Relaxed surfaces of PdCu6Au5 (P4/mmm)

Miller indices refer to the conventional cell with roughly a = 2.8 Å, c = 21.9 Å. A slab's termination, or an adsorbate's site, needn't be the most stable one. Unless it was free, the lattice is the bulk crystal's, which may come from another functional.

A (001) slab (5 Au, 6 Cu and 1 Pd atoms), relaxed in r2SCAN with the first 6 atoms held:
12
Lattice="2.925 0 0 0 2.925 0 0 0 32.2664" pbc="T T F"
Cu 0 0 12.215
Cu 1.462 1.462 13.54
Pd 0 0 15.096
Cu 1.462 1.462 16.652
Cu 0 0 17.977
Au 1.462 1.462 19.674
Au 1.462 1.462 7.153
Cu 0 0 8.796
Au 1.462 1.462 10.522
Cu 0 0 21.371
Au 1.462 1.462 23.05
Au 0 0 25.088

A (001) slab (20 Au, 24 Cu and 4 Pd atoms), relaxed in r2SCAN:
48
Lattice="2.925 0 0 0 11.6998 0 0 0 34.3408" pbc="T T F"
Au 0 8.848 7.362
Au 0 11.627 7.362
Au 1.462 1.62 9.05
Au 1.462 7.155 9.05
Au 1.462 4.387 9.3
Au 1.462 10.237 9.432
Cu 0 0.208 10.865
Cu 0 2.845 10.888
Cu 0 5.93 10.888
Cu 0 8.566 10.865
Au 1.462 10.237 12.416
Au 1.462 4.387 12.549
Au 1.462 1.475 12.688
Au 1.462 7.3 12.688
Cu 0 2.989 14.31
Cu 0 5.786 14.31
Cu 0 8.89 14.254
Cu 0 11.585 14.254
Cu 1.462 1.427 15.55
Cu 1.462 7.348 15.55
Cu 1.462 4.387 15.679
Cu 1.462 10.237 15.689
Pd 0 0.044 17.183
Pd 0 2.881 17.158
Pd 0 5.894 17.158
Pd 0 8.731 17.183
Cu 1.462 4.387 18.651
Cu 1.462 10.237 18.662
Cu 1.462 1.498 18.79
Cu 1.462 7.277 18.79
Cu 0 8.839 20.03
Cu 0 11.636 20.03
Cu 0 3.04 20.087
Cu 0 5.735 20.087
Au 1.462 1.45 21.653
Au 1.462 7.325 21.653
Au 1.462 10.237 21.792
Au 1.462 4.387 21.925
Cu 0 0.08 23.453
Cu 0 2.717 23.475
Cu 0 6.058 23.475
Cu 0 8.695 23.453
Au 1.462 4.387 24.909
Au 1.462 10.237 25.041
Au 1.462 1.305 25.291
Au 1.462 7.47 25.291
Au 0 2.998 26.979
Au 0 5.777 26.979
